Relaxed point defects in SrGeCuAgS4 (I-4)

Each is one defect in a periodic cell, named by the atoms that it adds and removes. Nearby atoms may have rearranged, and its site needn't be the most stable one. Unless it was free, the lattice is the bulk crystal's, which may come from another functional.

One Ag vacancy (Ag5Cu6Ge6S24Sr6, charge -1), relaxed in r2SCAN:
47
Lattice="-6.5383 0 7.9995 -6.5383 0 -7.9995 -3.2691 -9.8074 -3.9998" pbc="T T T"
S -8.643 -8.41 -9.247
Ge -9.841 -9.784 -7.963
Sr -6.544 -0.016 -7.99
Sr -6.612 -6.542 -7.943
S -11.181 -8.605 -6.664
S -8.428 -4.458 -6.696
Cu -13.052 -9.795 -6.085
Cu -6.565 -3.268 -6.082
Cu -6.53 -9.791 -5.938
S -7.728 -7.931 -5.313
S -11.896 -5.136 -5.311
S -5.354 -5.133 -5.249
S -7.717 -1.396 -5.241
Sr -9.804 -9.747 -4.054
Sr -9.8 -3.354 -4.054
Ge -6.56 -6.569 -4.037
Ge -13.058 -6.509 -4.03
Sr -3.266 -3.269 -3.987
S -11.679 -7.698 -2.746
S -5.142 -7.72 -2.749
S -7.897 -5.376 -2.716
S -5.143 -1.179 -2.74
Ag -13.075 -3.27 -2.059
Ag -13.098 -9.77 -2.014
Cu -9.797 -6.53 -1.999
Cu -3.286 -6.533 -2.03
Ag -6.541 -3.264 -2.028
S -8.597 -8.394 -1.258
S -11.016 -4.687 -1.252
S -4.451 -4.657 -1.261
S -8.637 -1.891 -1.27
S -2.086 -1.872 -1.272
Ge -9.787 -9.803 -0.018
Sr -6.466 -6.54 0.047
Ge -9.816 -3.289 -0.012
Ge -3.249 -3.285 0.017
S -11.174 -8.638 1.269
S -8.422 -4.456 1.262
S -11.192 -2.1 1.282
S -4.664 -2.089 1.257
Ag -9.81 -6.541 1.999
Ag -3.258 -0.023 1.957
Cu -6.563 -3.268 2.086
S -7.728 -1.369 2.717
S -7.725 -7.943 2.758
S -5.115 -1.197 5.227
S -7.931 -5.374 5.278

One Sr vacancy (Ag6Cu6Ge6S24Sr5, charge -2), relaxed in r2SCAN:
47
Lattice="-6.5383 0 7.9995 -6.5383 0 -7.9995 -3.2691 -9.8074 -3.9998" pbc="T T T"
S -8.619 -8.337 -9.09
S -8.401 -4.427 -6.757
S -11.201 -8.661 -6.64
Ag -9.774 -6.546 -6.057
Cu -6.463 -9.771 -6.032
Cu -6.531 -3.22 -5.996
S -11.863 -5.106 -5.265
S -7.704 -7.935 -5.218
S -5.36 -5.156 -5.222
S -7.719 -1.467 -5.107
Ge -13.096 -6.529 -4.065
Sr -9.815 -3.267 -4.006
Ge -6.54 -0.006 -3.951
Ge -6.522 -6.556 -3.936
S -11.698 -7.708 -2.793
S -5.152 -7.721 -2.667
S -7.942 -5.322 -2.734
S -5.125 -1.172 -2.681
Ag -13.26 -9.702 -2.201
Cu -3.235 -6.57 -1.974
Cu -9.829 -6.519 -2.022
Ag -6.543 -3.248 -2.027
Cu -9.909 -0.017 -1.977
Ag -13.003 -3.139 -1.917
S -8.627 -8.413 -1.36
S -2.074 -1.895 -1.346
S -4.461 -4.704 -1.243
S -11.003 -4.642 -1.236
S -8.663 -1.868 -1.22
Ge -9.818 -9.8 -0.087
Ge -3.243 -3.259 -0.073
Sr -6.543 -6.624 -0.006
Sr -13.071 -6.498 -0.001
Sr -6.545 -0.009 0.007
Ge -9.803 -3.28 0.067
S -11.257 -8.604 1.089
S -8.384 -4.529 1.234
S -4.627 -2.09 1.226
S -11.138 -2.129 1.39
Ag -3.102 -0.091 1.793
Cu -6.556 -3.258 1.971
Ag -9.901 -6.672 2.157
S -7.738 -1.382 2.643
S -7.739 -7.902 2.684
Sr -9.777 -3.262 4.009
S -5.097 -1.183 5.084
S -7.894 -5.354 5.271

One Cu vacancy (Ag6Cu5Ge6S24Sr6, charge -1), loosely relaxed in r2SCAN:
47
Lattice="-6.5383 0 7.9995 -6.5383 0 -7.9995 -3.2691 -9.8074 -3.9998" pbc="T T T"
Sr -9.793 -9.774 -11.935
S -8.591 -8.482 -9.346
Sr -6.591 -6.548 -8.059
S -11.185 -8.635 -6.779
S -8.447 -4.46 -6.785
Cu -13.068 -9.757 -5.995
Ag -9.812 -6.556 -6.016
Cu -6.563 -3.31 -6.022
S -7.73 -7.926 -5.291
S -11.874 -5.142 -5.298
S -5.364 -5.162 -5.244
S -7.706 -1.44 -5.249
Sr -9.804 -9.793 -4.012
Ge -6.531 -6.577 -3.982
Ge -13.081 -6.489 -3.986
Sr -9.793 -3.281 -4
Ge -6.496 -0.013 -4.045
Sr -3.3 -3.32 -3.925
S -11.669 -7.711 -2.769
S -5.187 -7.743 -2.685
S -7.93 -5.372 -2.739
S -14.41 -5.323 -2.67
S -5.154 -1.169 -2.707
Ag -6.529 -9.799 -2.242
Ag -13.065 -3.248 -2.22
Cu -9.807 -6.542 -2.008
Cu -3.279 -0.009 -1.987
Ag -6.587 -3.252 -1.806
S -10.97 -4.683 -1.265
S -4.506 -4.597 -1.32
S -8.647 -8.401 -1.242
S -8.643 -1.856 -1.237
S -2.069 -1.837 -1.224
Sr -6.495 -6.542 -0.053
Ge -9.816 -9.79 0.018
Ge -9.816 -3.291 0.007
Ge -3.309 -3.262 -0.048
S -11.201 -8.621 1.297
S -8.388 -4.447 1.261
S -11.205 -2.144 1.284
S -4.632 -2.068 1.314
Ag -9.81 -6.522 1.952
Cu -6.531 -3.247 2
Ag -9.798 -0.041 2.207
S -7.722 -7.899 2.752
S -7.734 -1.398 2.774
S -5.136 -1.166 5.272

One Ge vacancy (Ag6Cu6Ge5S24Sr6, charge -4), relaxed in r2SCAN:
47
Lattice="-6.5383 0 7.9995 -6.5383 0 -7.9995 -3.2691 -9.8074 -3.9998" pbc="T T T"
S -8.528 -8.296 -9.165
Sr -6.578 -0.009 -7.3
Ag -9.476 -7.056 -7.068
S -8.501 -4.677 -6.773
S -11.49 -8.392 -6.52
Cu -13.304 -9.761 -5.98
Cu -6.578 -3.397 -5.926
S -7.603 -8.019 -5.274
S -5.32 -5.265 -5.292
S -7.998 -1.686 -5.327
Sr -9.99 -3.43 -4.234
Ge -13.048 -6.618 -4.043
Ge -6.533 -6.591 -3.975
Sr -3.281 -3.427 -3.932
Ag -6.943 -2.559 -3.214
S -11.537 -7.686 -2.823
S -7.862 -5.24 -2.79
S -14.333 -5.3 -2.746
S -5.149 -7.628 -2.58
S -4.867 -1.369 -2.621
Cu -9.681 -6.517 -2.189
Ag -13.092 -3.164 -2.159
Cu -3.062 -0.049 -1.993
Cu -3.173 -6.482 -1.851
S -8.496 -8.388 -1.364
S -10.986 -4.628 -1.351
S -4.349 -4.593 -1.341
S -8.759 -1.806 -1.316
S -1.856 -1.82 -0.999
Ag -5.905 -9.465 -0.597
Sr -6.538 -0.02 -0.347
Ge -9.781 -9.763 -0.197
Sr -12.977 -6.579 -0.187
Sr -6.444 -6.325 -0.048
Ge -9.868 -3.231 -0.047
Ge -3.247 -3.239 0.041
S -11.132 -8.605 1.127
S -8.477 -4.45 1.193
S -4.752 -2.105 1.222
S -11.232 -2.2 1.371
Ag -9.722 -6.587 1.992
Cu -6.657 -3.166 1.957
S -5.569 -5.13 2.596
S -7.832 -1.268 2.576
S -7.971 -8.047 3.046
Ag -10.252 -0.375 3.291
S -5.134 -1.221 4.995

One Ge vacancy (Ag6Cu6Ge5S24Sr6, charge -3, atomic moments summing to 0.8 μB), loosely relaxed in r2SCAN:
47
Lattice="-6.5383 0 7.9995 -6.5383 0 -7.9995 -3.2691 -9.8074 -3.9998" pbc="T T T"
S -8.544 -8.305 -9.213
Sr -6.595 -0.022 -7.396
Ag -9.466 -7.062 -7.07
S -8.504 -4.697 -6.798
S -11.469 -8.435 -6.582
Cu -13.295 -9.717 -6.014
Cu -6.613 -3.458 -5.963
S -7.965 -1.72 -5.363
S -7.612 -7.993 -5.277
S -5.305 -5.259 -5.284
Sr -9.996 -3.439 -4.231
Ge -13.068 -6.619 -4.001
Ge -6.531 -6.573 -3.965
Sr -3.244 -3.405 -3.942
Ag -6.979 -2.547 -3.193
S -11.54 -7.691 -2.812
S -7.86 -5.233 -2.778
S -14.348 -5.303 -2.688
S -4.879 -1.348 -2.658
S -5.145 -7.629 -2.569
Cu -9.686 -6.516 -2.161
Ag -13.053 -3.169 -2.065
Cu -3.096 -0.028 -2.044
Cu -3.163 -6.443 -1.74
S -4.382 -4.565 -1.366
S -8.504 -8.393 -1.349
S -10.973 -4.628 -1.344
S -8.76 -1.779 -1.309
S -1.886 -1.839 -1.044
Ag -5.897 -9.492 -0.664
Sr -6.519 -0.029 -0.313
Ge -9.771 -9.771 -0.169
Sr -12.93 -6.616 -0.169
Sr -6.486 -6.335 -0.031
Ge -9.869 -3.211 -0.044
Ge -3.253 -3.236 0.032
S -11.101 -8.619 1.184
S -8.477 -4.426 1.193
S -4.747 -2.12 1.23
S -11.251 -2.197 1.369
Ag -9.703 -6.558 1.951
Cu -6.657 -3.168 1.968
S -5.588 -5.144 2.634
S -7.822 -1.267 2.595
S -7.961 -8.027 3.018
Ag -10.252 -0.372 3.25
S -5.12 -1.226 5.02

One interstitial S atom (Ag6Cu6Ge6S25Sr6, charge -2), loosely relaxed in r2SCAN:
49
Lattice="-6.5383 0 7.9995 -6.5383 0 -7.9995 -3.2691 -9.8074 -3.9998" pbc="T T T"
S -8.329 -8.904 -9.841
Sr -6.865 -6.723 -8.106
Ge -9.812 -9.323 -8.003
S -9.789 -6.988 -7.981
S -8.393 -4.285 -6.747
S -11.431 -8.914 -6.345
Cu -6.748 -2.861 -6.194
Cu -6.514 -9.803 -6.142
Ag -9.871 -6.685 -5.361
S -5.455 -5.089 -5.281
S -11.893 -5.101 -5.246
S -7.674 -7.965 -5.144
S -7.785 -1.152 -5.133
Ge -13.153 -6.527 -4.078
Ge -6.517 -6.495 -3.967
Sr -9.751 -3.204 -4.008
Sr -3.444 -3.171 -4.001
S -11.741 -7.718 -2.813
S -5.065 -7.684 -2.787
S -5.207 -0.921 -2.797
S -7.929 -5.353 -2.681
Cu -9.824 -6.547 -2.438
Cu -2.936 -6.93 -2.281
Cu -10.079 -0.12 -2.025
Ag -6.566 -9.702 -1.797
Ag -6.586 -2.942 -1.76
Ag -13.112 -3.399 -1.742
S -4.626 -4.379 -1.389
S -8.667 -8.42 -1.295
S -11.093 -4.872 -1.263
S -2.114 -1.872 -1.349
S -8.798 -2.028 -1.225
Ge -9.877 -3.533 -0.001
Ge -3.317 -3.206 -0.034
Sr -6.551 -0.052 -0.009
Sr -6.226 -6.629 0.072
S -11.247 -8.599 1.174
S -11.23 -2.272 1.224
S -8.384 -4.573 1.255
S -4.655 -2.041 1.302
Cu -6.528 -3.319 1.804
Ag -9.513 -0.287 1.807
Ag -9.95 -6.502 2.4
S -7.838 -7.881 2.643
S -7.685 -1.536 2.77
Ge -6.582 -0.008 3.954
S -8.022 -5.317 5.148
S -5.285 -1.276 5.253
Sr -6.589 -0.057 7.91

One interstitial S atom (Ag6Cu6Ge6S25Sr6, charge -1, atomic moments summing to 0.8 μB), relaxed in r2SCAN:
49
Lattice="-6.5383 0 7.9995 -6.5383 0 -7.9995 -3.2691 -9.8074 -3.9998" pbc="T T T"
S -8.35 -8.881 -9.824
Sr -6.82 -6.702 -8.066
Ge -9.819 -9.41 -7.995
S -9.825 -7.092 -7.965
S -8.391 -4.315 -6.751
S -11.416 -8.871 -6.302
Cu -6.761 -2.873 -6.196
Cu -6.521 -9.797 -6.14
Ag -9.874 -6.667 -5.362
S -11.916 -5.117 -5.264
S -5.436 -5.09 -5.305
S -7.679 -7.949 -5.162
S -7.811 -1.163 -5.13
Ge -13.141 -6.54 -4.066
Ge -6.507 -6.484 -3.99
Sr -9.773 -3.24 -4.02
Sr -3.424 -3.175 -4.016
S -11.721 -7.708 -2.797
S -5.083 -7.69 -2.791
S -5.202 -0.954 -2.78
S -7.909 -5.341 -2.692
Cu -9.805 -6.529 -2.419
Cu -2.967 -6.923 -2.234
Cu -10.04 -0.133 -1.948
Ag -6.587 -9.71 -1.837
Ag -13.129 -3.378 -1.756
Ag -6.564 -2.998 -1.762
S -4.592 -4.425 -1.39
S -8.656 -8.398 -1.278
S -11.089 -4.83 -1.287
S -2.128 -1.877 -1.347
S -8.768 -2.002 -1.248
Sr -0.088 -0.06 -0.098
Ge -9.842 -9.801 -0.034
Sr -6.293 -6.609 0.035
Ge -9.897 -3.483 -0.017
Ge -3.311 -3.227 -0.035
Sr -6.514 -0.054 0.032
S -11.239 -8.6 1.196
S -8.391 -4.54 1.214
S -11.248 -2.227 1.216
S -4.65 -2.072 1.306
Cu -6.544 -3.312 1.816
Ag -9.52 -0.257 1.8
Ag -9.922 -6.479 2.314
S -7.844 -7.886 2.645
S -7.681 -1.512 2.775
S -8.022 -5.33 5.148
S -5.266 -1.265 5.26

One interstitial Ag atom (Ag7Cu6Ge6S24Sr6, charge +1), relaxed in r2SCAN:
49
Lattice="-6.5383 0 7.9995 -6.5383 0 -7.9995 -3.2691 -9.8074 -3.9998" pbc="T T T"
S -8.599 -8.447 -9.234
Sr -6.518 -6.6 -7.964
Sr -6.51 -0.015 -7.949
S -11.163 -8.667 -6.679
S -8.392 -4.516 -6.707
Ag -9.81 -6.568 -6.118
Cu -6.563 -3.294 -5.889
S -7.746 -7.956 -5.196
S -11.899 -5.159 -5.246
S -5.359 -5.166 -5.225
S -7.737 -1.409 -5.211
Ge -13.048 -6.554 -3.953
Ge -6.534 -6.543 -3.96
Sr -9.797 -3.428 -3.953
Sr -3.254 -3.31 -3.957
Ge -6.486 -0.038 -3.967
S -5.154 -7.754 -2.704
S -11.635 -7.741 -2.708
S -14.443 -5.404 -2.674
S -5.132 -1.217 -2.671
S -7.894 -5.385 -2.634
Ag -6.526 -3.281 -2.171
Ag -13.072 -3.329 -2.075
Cu -9.774 -6.572 -1.872
Cu -3.267 -6.598 -1.883
Cu -3.283 -0.037 -1.756
Cu -9.886 -0.078 -1.496
S -4.427 -4.706 -1.266
S -8.604 -8.465 -1.194
S -11.002 -4.725 -1.202
S -8.649 -1.937 -1.197
S -2.059 -1.915 -1.205
Ge -3.25 -3.347 0.025
Sr -6.589 -0.081 0.028
Sr -6.533 -6.443 0.053
Ge -9.844 -3.331 0.065
Ag -3.337 -0.007 1.036
S -8.443 -4.479 1.347
S -4.634 -2.159 1.31
S -11.208 -2.134 1.347
S -11.187 -8.668 1.366
Ag -9.813 -0.014 1.679
Ag -9.826 -6.574 1.92
Cu -6.554 -3.271 2.124
S -7.703 -7.941 2.779
S -7.747 -1.41 2.757
Ag -3.259 -0.021 3.83
Ge -6.591 -0.034 4.042
S -5.161 -1.242 5.289

One interstitial Sr atom (Ag6Cu6Ge6S24Sr7, charge +2), loosely relaxed in r2SCAN:
49
Lattice="-6.5383 0 7.9995 -6.5383 0 -7.9995 -3.2691 -9.8074 -3.9998" pbc="T T T"
S -8.607 -8.41 -9.25
S -11.231 -8.653 -6.83
S -8.357 -4.505 -6.635
Cu -6.367 -3.411 -6.002
Ag -9.917 -6.55 -5.921
S -7.811 -7.828 -5.19
S -5.275 -5.238 -5.226
S -11.901 -5.07 -5.222
S -7.529 -1.606 -5.172
Ge -6.453 -0.044 -3.999
Sr -10.048 -9.735 -3.942
Ge -13.078 -6.489 -3.949
Ge -6.52 -6.536 -3.927
Sr -9.707 -3.511 -3.869
S -5.14 -7.811 -2.712
S -11.693 -7.646 -2.684
S -5.063 -1.149 -2.666
Cu -3.026 -0.278 -2.722
S -7.804 -5.351 -2.562
Cu -3.302 -6.563 -2.043
Cu -9.865 -6.385 -2.006
Ag -12.977 -3.265 -2.014
Ag -6.434 -3.229 -2.01
Cu -9.793 -0.003 -1.833
S -8.582 -1.879 -1.271
S -4.388 -4.67 -1.236
S -10.987 -4.601 -1.185
S -1.933 -1.939 -1.227
S -8.736 -8.15 -1.145
Sr -6.489 -9.794 -1.023
Ag -3.616 -0.128 -0.177
Ge -9.793 -9.706 0.032
Sr -13.033 -6.535 0.037
Ge -3.143 -3.355 0.032
Ge -9.775 -3.208 0.045
Sr -12.926 0.001 0.037
Sr -6.525 -6.262 0.135
S -8.387 -4.336 1.349
S -11.151 -2.061 1.319
S -4.521 -2.046 1.275
S -11.164 -8.64 1.396
Cu -6.46 -3.162 1.974
Ag -9.691 -6.482 2.179
Ag -9.793 -0.01 2.384
S -7.662 -7.895 2.741
S -7.662 -1.32 2.758
Sr -9.791 -3.338 3.991
S -5.018 -1.14 5.144
S -7.94 -5.348 5.315

One interstitial Sr atom (Ag6Cu6Ge6S24Sr7, charge +1, atomic moments summing to 0.7 μB), loosely relaxed in r2SCAN:
49
Lattice="-6.5383 0 7.9995 -6.5383 0 -7.9995 -3.2691 -9.8074 -3.9998" pbc="T T T"
S -8.619 -8.41 -9.272
Sr -6.524 -6.527 -7.951
S -11.236 -8.633 -6.84
S -8.336 -4.59 -6.563
Cu -6.392 -3.445 -5.959
Cu -13.035 -9.796 -5.857
Ag -9.907 -6.57 -5.9
S -7.798 -7.876 -5.182
S -5.244 -5.25 -5.189
S -11.911 -5.069 -5.224
S -7.53 -1.6 -5.175
Ge -13.076 -6.496 -3.953
Ge -6.46 -0.03 -4.005
Sr -9.978 -9.759 -3.878
Ge -6.529 -6.555 -3.939
Sr -9.707 -3.508 -3.926
Sr -3.255 -3.35 -3.944
S -5.149 -7.859 -2.749
S -11.683 -7.642 -2.693
S -14.479 -5.385 -2.667
S -5.056 -1.117 -2.675
Cu -2.966 -0.319 -2.745
S -7.814 -5.349 -2.592
Cu -3.343 -6.566 -2.087
Cu -9.85 -6.376 -2.081
Ag -12.944 -3.308 -1.981
Ag -6.436 -3.201 -1.951
S -1.857 -1.912 -1.389
S -4.435 -4.693 -1.297
S -8.575 -1.865 -1.254
S -10.968 -4.61 -1.195
S -8.732 -8.124 -1.144
Sr -6.505 -9.774 -1.023
Ag -3.517 -0.193 -0.179
Ge -9.79 -9.678 0.037
Ge -9.781 -3.204 0.049
Sr -12.943 -0.023 -0.031
Sr -6.516 -6.244 0.113
Ge -3.154 -3.323 0.051
S -11.18 -2.078 1.312
S -11.165 -8.565 1.355
S -8.392 -4.33 1.362
S -4.646 -1.911 1.383
Cu -6.494 -3.152 2.02
Ag -9.672 -6.487 2.179
Ag -9.836 -0.024 2.419
S -7.66 -7.902 2.749
S -7.715 -1.289 2.804
S -5.014 -1.115 5.149

One interstitial Cu atom (Ag6Cu7Ge6S24Sr6, charge +1), relaxed in r2SCAN:
49
Lattice="-6.5383 0 7.9995 -6.5383 0 -7.9995 -3.2691 -9.8074 -3.9998" pbc="T T T"
S -8.587 -8.418 -9.285
Ge -9.727 -9.791 -7.986
S -8.377 -4.472 -6.773
S -11.21 -8.669 -6.742
Ag -9.797 -6.553 -6.127
Cu -6.496 -9.792 -5.901
Cu -6.594 -3.231 -5.929
S -11.933 -5.166 -5.366
S -7.717 -7.922 -5.268
S -5.361 -5.109 -5.252
S -7.802 -1.362 -5.153
Sr -9.837 -3.529 -4.074
Sr -3.303 -9.768 -3.956
Ge -13.075 -6.512 -4.015
Ge -6.526 -6.519 -4.013
Cu -9.444 -0.454 -3.767
S -11.651 -7.684 -2.774
S -5.139 -7.7 -2.736
S -7.882 -5.347 -2.687
S -5.112 -1.171 -2.694
Ag -13.041 -9.805 -2.398
Ag -6.65 -9.722 -2.378
Ag -6.527 -3.243 -2.163
Cu -9.804 -6.497 -1.991
Ag -13.023 -3.201 -2.047
Cu -3.217 -6.54 -1.933
Cu -9.914 -0.035 -1.364
S -8.623 -8.35 -1.286
S -11.012 -4.65 -1.267
S -4.421 -4.668 -1.298
S -2.018 -1.873 -1.278
S -8.634 -1.879 -1.157
Ge -9.769 -9.79 -0.047
Sr -13.035 -6.577 -0.008
Sr -6.539 -6.495 -0.017
Ge -3.226 -3.289 -0.042
Sr -6.518 -0.014 0.016
Ge -9.858 -3.292 0.051
S -4.604 -2.111 1.247
S -11.118 -8.664 1.315
S -8.445 -4.46 1.294
S -11.236 -2.085 1.331
Ag -9.863 -6.513 1.892
Cu -6.54 -3.233 2.013
S -7.702 -1.381 2.728
S -7.747 -7.913 2.753
Sr -9.775 -3.267 4.003
S -4.943 -1.154 5.087
S -7.884 -5.34 5.287

One interstitial Ge atom (Ag6Cu6Ge7S24Sr6, charge +2), loosely relaxed in r2SCAN:
49
Lattice="-6.5383 0 7.9995 -6.5383 0 -7.9995 -3.2691 -9.8074 -3.9998" pbc="T T T"
S -8.643 -8.35 -9.105
Ge -9.788 -6.594 -7.295
S -11.312 -8.684 -6.795
S -8.332 -4.416 -6.813
Cu -6.487 -3.235 -6.065
Cu -6.633 -9.772 -6.016
S -7.748 -1.407 -5.359
S -7.814 -7.866 -5.31
S -11.928 -5.204 -5.292
S -5.354 -5.123 -5.297
Ag -9.914 -6.613 -4.526
Ge -13.175 -6.565 -4.021
Ge -6.532 -6.514 -4.048
Sr -9.843 -3.168 -3.991
Ge -6.627 -0.078 -4.017
S -11.718 -7.721 -2.758
S -5.183 -7.735 -2.781
S -7.929 -5.344 -2.753
S -5.213 -1.2 -2.738
Ag -13.115 -9.783 -2.076
Ag -6.596 -9.786 -2.085
Ag -13.148 -3.28 -2.122
Ag -6.537 -3.285 -2.117
Cu -9.911 -0.046 -1.984
Cu -3.34 -6.556 -1.932
Cu -9.825 -6.494 -1.855
S -2.195 -1.883 -1.357
S -8.706 -8.434 -1.292
S -10.982 -4.589 -1.306
S -8.629 -1.849 -1.29
S -4.521 -4.728 -1.155
Sr -0.099 -0.058 -0.081
Sr -6.736 -6.578 -0.015
Sr -12.904 -6.473 -0.038
Ge -9.801 -3.224 -0.011
Ge -3.272 -3.246 -0.006
Sr -6.541 -0.154 0.052
S -11.196 -2.026 1.246
S -11.265 -8.64 1.284
S -8.446 -4.44 1.268
S -4.642 -2.132 1.334
Ag -9.839 -6.552 1.945
Cu -6.562 -3.272 1.985
S -7.802 -7.965 2.732
S -7.767 -1.414 2.715
Sr -9.826 -3.261 3.962
Ge -6.623 -0.012 3.986
S -7.971 -5.381 5.293
S -5.236 -1.189 5.263

One interstitial Ge atom (Ag6Cu6Ge7S24Sr6, charge +1, atomic moments summing to 0.6 μB), relaxed in r2SCAN:
49
Lattice="-6.5383 0 7.9995 -6.5383 0 -7.9995 -3.2691 -9.8074 -3.9998" pbc="T T T"
S -8.652 -8.39 -9.247
Sr -6.606 -6.5 -8.014
S -11.334 -8.74 -6.769
S -8.436 -4.359 -6.704
Ge -10.052 -6.433 -6.511
Cu -6.493 -3.271 -5.931
S -12 -5.115 -5.384
S -7.651 -7.986 -5.294
S -5.328 -5.159 -5.34
S -7.711 -1.408 -5.317
Ge -13.183 -6.555 -4.084
Ge -6.462 -6.556 -4.053
Sr -9.818 -3.192 -4.067
Ag -9.732 -6.638 -3.976
Ge -6.579 -0.01 -4.028
S -11.777 -7.732 -2.802
S -5.154 -1.151 -2.762
S -5.14 -7.732 -2.722
S -7.839 -5.352 -2.746
Ag -13.15 -3.325 -2.326
Ag -13.173 -9.792 -2.171
Ag -6.584 -3.195 -2.249
Cu -9.964 -0.057 -1.99
Cu -3.223 -0.037 -1.955
Cu -3.387 -6.535 -1.591
S -8.672 -8.447 -1.309
Cu -9.897 -6.581 -1.337
S -11.026 -4.662 -1.319
S -4.491 -4.569 -1.343
S -8.692 -1.881 -1.339
S -2.071 -1.88 -1.316
Sr -6.574 -6.55 -0.095
Ge -9.842 -3.264 -0.055
Sr -6.596 -0.128 -0.086
Ge -3.277 -3.226 -0.047
S -11.227 -8.643 1.204
S -8.445 -4.452 1.189
S -11.217 -2.083 1.216
S -4.665 -2.071 1.257
Ag -9.834 -6.553 1.566
Ag -3.256 -0.004 1.733
Cu -6.617 -3.216 1.915
S -7.797 -7.939 2.641
S -7.807 -1.389 2.642
Ge -6.611 -0.046 3.928
Sr -9.839 -3.274 3.957
S -7.972 -5.383 5.241
S -5.241 -1.242 5.205
Sr -6.575 -0.002 7.949

S in place of one Ag atom (Ag5Cu6Ge6S25Sr6, charge +1), relaxed in r2SCAN:
48
Lattice="-6.5383 0 7.9995 -6.5383 0 -7.9995 -3.2691 -9.8074 -3.9998" pbc="T T T"
S -8.667 -8.403 -9.314
Sr -6.619 -6.485 -8.07
Ge -9.712 -9.781 -7.955
S -8.308 -4.318 -6.624
S -10.856 -8.52 -6.405
S -9.463 -6.953 -6.129
Cu -6.53 -3.048 -5.995
S -11.967 -5.108 -5.355
S -7.693 -7.905 -5.345
S -5.38 -5.072 -5.285
S -7.791 -1.302 -5.075
Ge -13.061 -6.55 -4.094
Sr -3.336 -9.8 -4.003
Ge -6.556 -6.407 -3.991
Sr -9.871 -3.342 -4.039
S -11.681 -7.693 -2.773
S -5.234 -7.725 -2.788
S -7.95 -5.327 -2.685
S -5.076 -1.179 -2.686
Ag -13.102 -9.726 -2.268
Ag -13.129 -3.399 -2.176
Cu -3.079 -0.223 -2.202
Cu -3.352 -6.571 -2.052
Ag -6.498 -3.264 -2.062
Cu -9.835 -6.56 -1.891
Cu -10.107 -0.192 -1.637
S -11.001 -4.646 -1.292
S -8.624 -8.395 -1.191
S -4.426 -4.692 -1.225
S -2.016 -1.965 -1.238
S -8.609 -1.817 -1.232
Ge -9.837 -9.804 0.027
Sr -6.546 -6.484 0.038
Ge -9.839 -3.244 -0.022
Ge -3.237 -3.307 0.055
Sr -6.519 -0.056 0.175
S -8.462 -4.426 1.249
S -11.226 -8.59 1.282
S -4.639 -2.113 1.311
S -11.197 -2.018 1.259
Ag -9.833 -6.495 1.978
Ag -3.31 -0.018 1.962
Cu -6.626 -3.232 2.127
S -7.697 -7.958 2.611
S -7.768 -1.348 2.74
Sr -9.789 -3.289 3.995
S -7.978 -5.449 5.188
S -5.244 -1.281 5.257

S in place of one Sr atom (Ag6Cu6Ge6S25Sr5, charge -2), relaxed in r2SCAN:
48
Lattice="-6.5383 0 7.9995 -6.5383 0 -7.9995 -3.2691 -9.8074 -3.9998" pbc="T T T"
S -8.582 -8.282 -9.12
Ge -9.803 -9.708 -7.944
S -8.318 -4.333 -6.767
S -11.153 -8.57 -6.577
Cu -6.78 -2.549 -6.612
Cu -6.588 -9.578 -6.118
Cu -13.077 -9.793 -5.86
Ag -9.755 -6.429 -5.936
S -5.156 -5.331 -5.307
S -7.754 -7.853 -5.2
S -11.845 -5.096 -5.243
S -7.816 -1.304 -5.035
Ge -6.454 -6.503 -3.993
Sr -9.71 -3.314 -4.028
Sr -9.833 -9.778 -3.91
Ge -12.982 -6.46 -3.915
Ag -14.374 -9.591 -3.281
S -5.115 -1.146 -2.762
S -11.623 -7.659 -2.663
S -5.138 -7.716 -2.68
S -7.834 -5.278 -2.748
S -14.344 -5.23 -2.65
Cu -9.696 -6.513 -2.138
Ag -12.618 -3.243 -2.075
Cu -3.202 -6.525 -2.045
Ag -6.495 -3.174 -1.956
S -2.383 -1.737 -1.361
S -8.591 -8.367 -1.322
S -4.467 -4.707 -1.255
S -10.808 -4.705 -1.187
S -8.606 -1.874 -1.155
S -0.508 -1.459 -0.576
Sr -6.538 -6.566 0.027
Sr -12.955 -6.481 0.03
Ge -3.33 -3.3 0.018
Ge -9.723 -3.301 0.148
S -11.192 -8.623 1.157
S -8.317 -4.525 1.333
S -4.669 -2.107 1.301
S -11.064 -2.144 1.503
Cu -6.555 -3.212 1.997
Ag -3.257 -0.006 2.063
S -7.708 -1.362 2.706
S -7.651 -7.879 2.828
Ag -10.064 -7.448 3.19
Sr -9.744 -3.323 3.938
Ge -6.495 -0.004 3.947
S -4.825 -1.114 4.893

S in place of one Sr atom (Ag6Cu6Ge6S25Sr5, charge -4), relaxed in r2SCAN:
48
Lattice="-6.5383 0 7.9995 -6.5383 0 -7.9995 -3.2691 -9.8074 -3.9998" pbc="T T T"
S -8.452 -8.325 -8.762
Ge -9.825 -9.793 -7.844
Sr -6.478 -6.39 -7.838
S -11.223 -8.562 -6.668
S -8.429 -4.406 -6.714
Ag -9.744 -6.574 -6.119
Cu -6.543 -3.241 -5.804
Cu -6.399 -9.763 -5.707
S -11.842 -4.963 -5.291
S -7.683 -7.947 -5.1
S -5.435 -5.226 -5.11
S -7.757 -1.453 -5.02
Ge -13.064 -6.419 -4.154
Sr -9.917 -3.19 -3.961
Ge -6.432 -6.706 -3.599
S -4.19 -8.36 -3.388
S -11.689 -7.672 -2.943
S -8.11 -5.2 -2.795
S -14.363 -5.427 -2.683
S -5.234 -1.284 -2.585
Ag -6.61 -3.305 -2.461
Ag -13.377 -9.596 -2.352
Cu -9.982 -6.359 -2.071
Cu -3.105 -6.802 -2.049
S -8.752 -8.302 -1.508
S -2.206 -2.056 -1.502
S -4.41 -4.976 -1.363
S -11.18 -4.435 -1.21
Ag -12.807 -2.32 -1.156
S -9.046 -1.546 -1.163
Cu -10.853 -0.056 -1.069
Ge -9.888 -9.749 -0.248
Sr -6.607 -6.608 -0.228
Ge -3.312 -3.444 -0.153
Sr -6.6 0 -0.09
Ge -9.802 -3.228 0.087
S -12.589 -0.148 0.388
S -11.356 -8.665 0.992
S -8.276 -4.51 1.034
S -4.616 -2.107 1.077
Ag -2.694 -0.319 1.061
S -11.009 -2.344 1.711
Cu -6.573 -3.188 1.824
S -7.667 -7.604 2.369
Ag -10.078 -6.918 2.456
S -7.789 -1.362 2.509
Sr -9.68 -3.51 3.999
S -5.096 -1.032 4.863
